Relaxed crystal structures

MgAg6In (P4/mmm), relaxed in r2SCAN:
{"group": "P4/mmm", "cell": {"a": 5.853, "c": 4.18}, "sites": [["Mg", "1a", 0, 0, 0], ["Ag", "2f", 0, 0.5, 0], ["Ag", "4k", 0.2465, 0.2465, 0.5], ["In", "1c", 0.5, 0.5, 0]]}

NiAg27In4 (Pm-3m), relaxed in r2SCAN:
{"group": "Pm-3m", "cell": {"a": 8.254}, "sites": [["Ni", "1a", 0, 0, 0], ["In", "1b", 0.5, 0.5, 0.5], ["In", "3d", 0.5, 0, 0], ["Ag", "3c", 0, 0.5, 0.5], ["Ag", "12i", 0, 0.2453, 0.2453], ["Ag", "12j", 0.5, 0.2492, 0.2492]]}

Ag27In4P (Pm-3m), relaxed in r2SCAN:
{"group": "Pm-3m", "cell": {"a": 8.283}, "sites": [["P", "1a", 0, 0, 0], ["In", "1b", 0.5, 0.5, 0.5], ["In", "3d", 0.5, 0, 0], ["Ag", "3c", 0, 0.5, 0.5], ["Ag", "12i", 0, 0.249, 0.249], ["Ag", "12j", 0.5, 0.2496, 0.2496]]}

Ag24In7Si (Pm-3m), relaxed in r2SCAN:
{"group": "Pm-3m", "cell": {"a": 8.345}, "sites": [["Si", "1a", 0, 0, 0], ["In", "1b", 0.5, 0.5, 0.5], ["In", "3d", 0.5, 0, 0], ["In", "3c", 0, 0.5, 0.5], ["Ag", "12i", 0, 0.2458, 0.2458], ["Ag", "12j", 0.5, 0.2493, 0.2493]]}

Ag48In15P (P-6m2), relaxed in r2SCAN:
{"group": "P-6m2", "cell": {"a": 11.866, "c": 9.585}, "sites": [["P", "1a", 0, 0, 0], ["In", "3j", 0.4999, 0.5001, 0], ["Ag", "6l", 0.2482, 0.0017, 0], ["Ag", "3j", 0.251, 0.749, 0], ["Ag", "3j", 0.7513, 0.2487, 0], ["In", "1b", 0, 0, 0.5], ["In", "3k", 0.5001, 0.4999, 0.5], ["Ag", "6m", 0.2508, 0.0025, 0.5], ["Ag", "3k", 0.2509, 0.7491, 0.5], ["Ag", "3k", 0.7507, 0.2493, 0.5], ["In", "2i", "2/3", "1/3", 0.249], ["In", "6n", 0.167, 0.833, 0.2506], ["Ag", "6n", 0.4158, 0.5842, 0.2506], ["Ag", "6n", 0.9167, 0.0833, 0.2472], ["Ag", "12o", 0.4149, 0.3308, 0.2494]]}
